Relaxed structures: In0.1875Al0.0625Ga0.75As/Al0.5Ga0.5As0.75Sb0.25 on GaAs(001)

Each layer is strained to the substrate's lattice, and an alloy is one quasirandom cell.

A superlattice of the two layers (Al13As43Ga30In5Sb5), relaxed in r2SCAN:
96
Lattice="7.9917 0 0 0 7.9917 0 0 0 35.1189" pbc="T T T"
In 0.016 0.02 0.656
Ga 3.976 0.006 0.686
Ga 0.046 3.977 0.684
Ga 3.958 3.99 0.676
As 5.985 3.916 2.029
As 5.904 0.095 2.147
As 2.019 3.999 2.161
As 2.082 7.985 2.235
Ga 2.032 2.02 3.616
Ga 5.952 2.043 3.592
Ga 2.04 5.969 3.63
In 5.968 5.964 3.608
As 7.982 2.093 4.974
As 3.997 2.014 5.094
As 0.096 5.9 5.075
As 3.917 5.994 5.182
In 0.008 0.026 6.546
Al 0.014 3.973 6.537
Ga 3.981 0.024 6.564
Ga 3.983 3.985 6.551
As 2.008 3.978 7.977
As 5.983 3.993 7.957
As 2.085 0.011 8.09
As 5.901 0.001 8.069
Ga 2.034 2.031 9.442
Ga 5.95 2.03 9.439
Ga 2.033 5.955 9.441
Ga 5.954 5.959 9.438
As 0.006 2.08 10.78
As 7.989 5.909 10.801
As 3.981 2.016 10.909
As 3.995 5.979 10.925
In 0.024 0.012 12.328
Ga 3.973 0.015 12.338
Ga 0.008 3.979 12.292
Ga 3.992 3.985 12.348
As 6.009 3.916 13.718
As 5.901 0.094 13.804
As 1.988 3.995 13.758
As 2.089 7.987 13.897
Ga 2.012 2.047 15.246
Ga 5.977 2.027 15.264
Ga 2.017 5.939 15.252
In 5.986 5.978 15.282
As 0.011 2.026 16.676
As 3.983 2.046 16.71
As 0.113 5.97 16.767
As 3.894 5.952 16.799
Al 0.115 0.02 18.084
Al 3.884 0.02 18.098
Al 0.013 3.981 18.184
Ga 3.988 3.98 18.233
As 1.994 0.024 19.621
As 1.984 3.975 19.63
As 6.01 3.993 19.648
Sb 6 7.984 19.614
Ga 1.999 5.989 21.028
Al 1.986 2.003 21.054
Ga 6.004 2.069 21.156
Ga 5.997 5.911 21.165
As 0.044 2.011 22.54
As 3.953 2.01 22.492
As 0.054 5.979 22.527
As 3.949 5.98 22.522
Ga 3.926 0.021 23.92
Ga 3.907 3.974 23.932
Al 0.106 7.987 23.943
Ga 0.1 4 23.97
As 2.021 0.021 25.46
Sb 5.99 0.024 25.48
As 2.023 3.97 25.458
Sb 5.979 3.969 25.484
Al 2.083 5.978 26.837
Al 2.009 2.011 26.937
Ga 5.882 5.995 27.06
Al 5.998 1.992 27.175
As 0.075 2.025 28.487
As 3.933 2.004 28.478
Sb 0.046 5.977 28.47
As 3.911 5.98 28.466
Ga 3.965 3.996 29.931
Al 3.876 7.984 29.878
Al 0.134 0.099 29.969
Al 0.016 3.908 30.051
Sb 5.977 0.01 31.428
As 2.034 3.982 31.43
As 5.948 3.971 31.404
As 2.031 0.006 31.473
Al 2.035 2.015 32.868
Ga 5.974 5.887 32.925
Ga 2.016 5.967 32.875
Ga 5.936 2.091 32.961
As 0.026 2.112 34.247
As 0.013 5.884 34.287
As 3.947 2.007 34.38
As 3.981 5.982 34.368
